Relaxed structures: SrTiO3/CaHfO3 on SrTiO3(001)

Each layer is strained to the substrate's lattice, and an alloy is one ordered cell. In a superlattice, the layers' middles were held while the interfaces relaxed.

A superlattice of the two layers (Ca11Hf11O72Sr13Ti13), relaxed in r2SCAN:
120
Lattice="5.524 0 0 0 5.524 0 0 0 47.5904" pbc="T T T"
Ti 2.7 2.746 0.111
Hf 0.017 5.501 0.081
O 3.87 1.2 0.355
O 4.342 3.88 0.366
Ca 5.476 2.537 1.959
O 2.284 2.912 2.002
Ca 2.792 5.28 1.951
O 0.508 0.185 2.064
O 3.794 1.028 3.612
O 4.477 3.798 3.608
Hf 2.777 2.752 4.052
Hf 5.501 5.522 4.068
O 1.08 1.666 4.491
O 1.673 4.42 4.475
Ca 2.691 0.252 6.049
O 3.321 2.559 6.059
Ca 0.066 3.015 6.056
O 4.958 5.319 6.07
O 1.07 1.689 7.641
O 1.692 4.451 7.641
Hf 0 0 8.08
Hf 2.762 2.762 8.08
O 3.832 1.073 8.518
O 4.454 3.835 8.518
O 0.55 0.196 10.1
Ca 5.468 2.506 10.1
O 2.212 2.958 10.1
Ca 2.818 5.268 10.1
O 3.832 1.073 11.681
O 4.454 3.835 11.681
Hf 0 0 12.119
Hf 2.762 2.762 12.119
O 1.07 1.689 12.558
O 1.692 4.451 12.558
Ca 2.706 0.256 14.139
O 3.312 2.566 14.139
Ca 0.056 3.018 14.139
O 4.974 5.328 14.139
O 1.074 1.685 15.699
O 1.682 4.449 15.723
Hf 5.517 0.012 16.154
Hf 2.759 2.764 16.154
O 3.824 1.074 16.599
O 4.449 3.843 16.608
O 0.537 0.237 18.17
Ca 5.447 2.535 18.209
O 2.21 2.93 18.168
Ca 2.813 5.273 18.212
O 3.836 1.103 19.82
O 4.431 3.876 19.801
Hf 0.031 0.01 20.172
Hf 2.717 2.766 20.179
O 1.763 4.542 20.421
O 0.994 1.781 20.648
Sr 2.749 0.129 22.32
O 3.152 2.757 22.255
O 5.247 5.344 22.26
Ca 5.512 2.929 22.406
O 1.275 1.465 23.964
O 1.45 4.183 24.034
Ti 5.508 0.091 24.167
Ti 2.792 2.855 24.17
O 4.079 1.295 24.33
O 4.203 4.064 24.394
O 0.2 0.013 26.127
O 2.583 2.711 26.13
Sr 2.776 0.027 26.164
Sr 0.014 2.789 26.157
O 4.178 1.387 27.98
O 4.121 4.149 27.955
Ti 0.019 0.043 28.076
Ti 2.767 2.8 28.073
O 1.416 1.331 28.208
O 1.358 4.093 28.179
Sr 2.769 0.008 30.039
Sr 0.005 2.773 30.036
O 2.903 2.762 30.028
O 5.39 5.506 30.028
O 1.38 1.382 31.889
O 1.382 4.144 31.889
Ti 0 0 31.977
Ti 2.762 2.762 31.977
O 4.142 1.38 32.065
O 4.144 4.142 32.065
O 0.124 0 33.929
Sr 2.764 0 33.929
O 2.638 2.762 33.929
Sr 5.522 2.762 33.929
O 4.142 1.38 35.792
O 4.144 4.142 35.792
Ti 0 0 35.88
Ti 2.762 2.762 35.88
O 1.38 1.382 35.969
O 1.382 4.144 35.969
Sr 2.76 0 37.832
O 5.4 0 37.832
Sr 0.002 2.762 37.832
O 2.886 2.762 37.832
O 1.416 1.335 39.683
O 1.346 4.1 39.68
Ti 0.004 0.051 39.773
Ti 2.757 2.814 39.797
O 4.181 1.405 39.881
O 4.111 4.17 39.879
Sr 2.765 0.055 41.717
Sr 0 2.818 41.716
O 2.61 2.759 41.729
O 0.159 5.516 41.729
O 4.151 1.389 43.541
O 4.145 4.148 43.544
Ti 5.517 0.085 43.659
Ti 2.774 2.849 43.718
O 1.374 1.393 43.799
O 1.395 4.156 43.806
Sr 2.758 0.098 45.569
O 2.992 2.744 45.646
Sr 5.523 2.842 45.561
O 5.299 5.512 45.613
O 1.168 1.691 47.409
O 1.695 4.381 47.42
